Relaxed structures: P63/mmc Cr2AlC(0001) on Im-3m W(111)

7 cells of Cr2AlC(0001) on 3 of W(111), with [1-540] along [1-21]; the film is strained by +3.5% and +3.5% in the plane and −2.9% along its normal. The learned potential PET-MAD placed the film on the substrate, for up to three pairs of terminations. DFT then relaxed up to 6 Å on each side of the interface, with the rest of the substrate held and the rest of the film rigid, and the same atoms of each slab alone.

The strained slab of P63/mmc Cr2AlC(0001) alone (14 Al, 14 C and 28 Cr atoms), relaxed in r2SCAN+rVV10:
56
Lattice="0 7.7376 0 -6.7009 -3.8688 0 0 0 24" pbc="T T F"
Cr -4.288 -2.216 6.865
Cr -2.373 -0.005 6.865
Cr -5.245 0.547 6.865
Cr -0.459 2.205 6.865
Cr -3.331 2.758 6.865
Cr -6.202 3.311 6.865
Cr -1.416 4.968 6.865
C -5.883 -2.769 7.82
C -3.968 -0.559 7.821
C -2.054 1.652 7.82
C -4.926 2.205 7.82
C -0.139 3.863 7.82
C -3.011 4.415 7.82
C -1.096 6.626 7.82
Cr -5.564 -1.112 8.874
Cr -0.777 0.545 8.874
Cr -3.649 1.098 8.874
Cr -6.521 1.651 8.874
Cr -1.734 3.309 8.874
Cr -4.606 3.862 8.874
Cr -2.692 6.072 8.874
Al -4.287 -2.217 10.924
Al -2.373 -0.006 10.924
Al -5.245 0.547 10.924
Al -0.458 2.205 10.924
Al -3.33 2.757 10.924
Al -6.202 3.31 10.924
Al -1.415 4.968 10.925
Cr -5.564 -1.113 12.973
Cr -0.777 0.545 12.973
Cr -3.649 1.098 12.973
Cr -6.521 1.651 12.973
Cr -1.735 3.309 12.973
Cr -4.606 3.861 12.973
Cr -2.692 6.072 12.973
C -5.884 -2.771 14.015
C -3.97 -0.56 14.015
C -2.055 1.651 14.015
C -4.927 2.204 14.015
C -0.141 3.862 14.015
C -3.012 4.414 14.015
C -1.098 6.625 14.015
Cr -4.288 -2.218 15.029
Cr -2.373 -0.007 15.029
Cr -5.245 0.545 15.029
Cr -0.459 2.203 15.029
Cr -3.331 2.756 15.029
Cr -6.202 3.309 15.029
Cr -1.416 4.967 15.029
Al -5.566 -1.107 17.143
Al -0.779 0.551 17.143
Al -3.651 1.104 17.143
Al -6.523 1.656 17.143
Al -1.737 3.314 17.143
Al -4.609 3.867 17.143
Al -2.694 6.078 17.143

The interface (14 Al, 14 C, 28 Cr and 39 W atoms), relaxed in r2SCAN+rVV10:
95
Lattice="0 7.7376 0 -6.7009 -3.8688 0 0 0 35.84" pbc="T T F"
W -4.463 -0.004 6.707
W -6.696 3.865 6.707
W -2.229 3.865 6.707
W -6.694 1.286 7.438
W -2.227 1.286 7.438
W -4.461 5.154 7.438
W -6.697 -1.295 8.225
W -4.463 2.573 8.225
W -2.229 6.442 8.225
W -4.463 -0.002 9.195
W -6.697 3.867 9.195
W -2.23 3.867 9.195
W -6.698 1.288 10.111
W -2.231 1.288 10.111
W -4.464 5.157 10.111
W -6.699 -1.29 11.021
W -4.465 2.579 11.021
W -2.232 6.447 11.021
W -4.467 0 11.944
W 0 0 11.944
W -2.234 3.869 11.944
W -4.468 -2.578 12.871
W -2.234 1.29 12.867
W 0 5.158 12.87
W -2.236 -1.279 13.763
W -4.459 2.576 13.762
W -0.008 2.574 13.764
W -4.483 0.001 14.679
W -6.694 3.855 14.679
W -2.227 3.883 14.679
W -4.468 -2.579 15.58
W -2.234 1.29 15.606
W -0.002 5.159 15.573
W -2.259 -1.244 16.516
W -0.027 2.535 16.516
W -4.417 2.579 16.515
W -4.596 -0.033 17.3
W -6.609 3.78 17.301
W -2.206 3.995 17.301
Al -2.234 1.289 18.489
Al -5.885 -2.28 19.015
Al -3.504 -1.502 19.014
Al -5.256 1.749 18.994
Al -0.332 3.676 18.994
Al -4.022 3.786 19.014
Al -1.123 6.186 18.994
Cr -2.525 -0.375 21.001
Cr -5.429 0.135 20.961
Cr -0.649 1.873 21.001
Cr -3.533 2.373 21
Cr -6.34 2.972 20.962
Cr -1.638 4.634 20.962
Cr -4.47 -2.578 21.098
C -0.949 0.193 21.989
C -3.83 0.725 21.988
C -1.928 2.954 21.989
C -0.002 5.159 21.96
C -5.767 -1.468 22.051
C -4.782 3.479 22.05
C -2.858 5.729 22.051
Cr -2.235 1.291 23.049
Cr -5.116 1.817 23.025
Cr -0.339 3.523 23.025
Cr -1.251 6.271 23.025
Cr -6.085 -3.142 23.052
Cr -4.149 -0.896 23.052
Cr -3.174 4.042 23.05
Al -4.47 -2.578 25.095
Al -2.556 -0.367 25.095
Al -5.427 0.185 25.095
Al -0.641 1.843 25.095
Al -3.513 2.396 25.095
Al -6.385 2.949 25.095
Al -1.598 4.607 25.095
Cr -6.06 -3.13 27.157
Cr -4.146 -0.919 27.157
Cr -2.231 1.292 27.157
Cr -5.103 1.845 27.157
Cr -0.317 3.503 27.157
Cr -3.189 4.055 27.157
Cr -1.274 6.266 27.157
C -5.744 -1.472 28.216
C -0.957 0.186 28.216
C -3.829 0.738 28.216
C -1.915 2.949 28.216
C -4.787 3.502 28.216
C 0 5.16 28.216
C -2.872 5.713 28.216
Cr -4.467 -2.579 29.145
Cr -2.552 -0.368 29.145
Cr -5.424 0.184 29.145
Cr -0.638 1.842 29.145
Cr -3.51 2.395 29.145
Cr -6.381 2.948 29.145
Cr -1.595 4.606 29.145

The strained slab of P63/mmc Cr2AlC(0001) alone (14 Al, 14 C and 28 Cr atoms), relaxed in r2SCAN+rVV10:
56
Lattice="0 7.7376 0 -6.7009 -3.8688 0 0 0 24" pbc="T T F"
Al -6.066 -3.132 6.948
Al -4.152 -0.921 6.948
Al -2.237 1.289 6.947
Al -5.109 1.842 6.947
Al -0.322 3.5 6.948
Al -3.195 4.053 6.948
Al -1.28 6.264 6.948
Cr -4.47 -2.581 8.978
Cr -2.555 -0.37 8.978
Cr -5.427 0.182 8.978
Cr -0.641 1.841 8.978
Cr -3.513 2.393 8.978
Cr -6.385 2.946 8.978
Cr -1.598 4.604 8.978
C -5.747 -1.475 10.01
C -0.961 0.183 10.01
C -3.832 0.735 10.01
C -1.918 2.946 10.01
C -4.79 3.499 10.01
C -0.003 5.157 10.01
C -2.875 5.71 10.01
Cr -6.066 -3.133 11.039
Cr -4.151 -0.922 11.039
Cr -2.237 1.289 11.039
Cr -5.109 1.841 11.039
Cr -0.322 3.499 11.039
Cr -3.194 4.052 11.039
Cr -1.28 6.263 11.039
Al -4.472 -2.581 13.087
Al -2.557 -0.37 13.087
Al -5.429 0.183 13.087
Al -0.643 1.841 13.087
Al -3.515 2.393 13.087
Al -6.386 2.946 13.087
Al -1.6 4.604 13.087
Cr -6.062 -3.132 15.149
Cr -4.147 -0.921 15.149
Cr -2.233 1.289 15.149
Cr -5.105 1.842 15.149
Cr -0.318 3.5 15.149
Cr -3.19 4.053 15.149
Cr -1.276 6.264 15.149
C -5.745 -1.475 16.209
C -0.959 0.183 16.209
C -3.831 0.736 16.209
C -1.916 2.947 16.209
C -4.788 3.499 16.209
C -0.002 5.157 16.209
C -2.874 5.71 16.209
Cr -2.554 -0.371 17.137
Cr -5.426 0.182 17.137
Cr -0.639 1.84 17.137
Cr -3.511 2.393 17.137
Cr -6.383 2.945 17.137
Cr -1.597 4.603 17.137
Cr -4.469 5.156 17.137
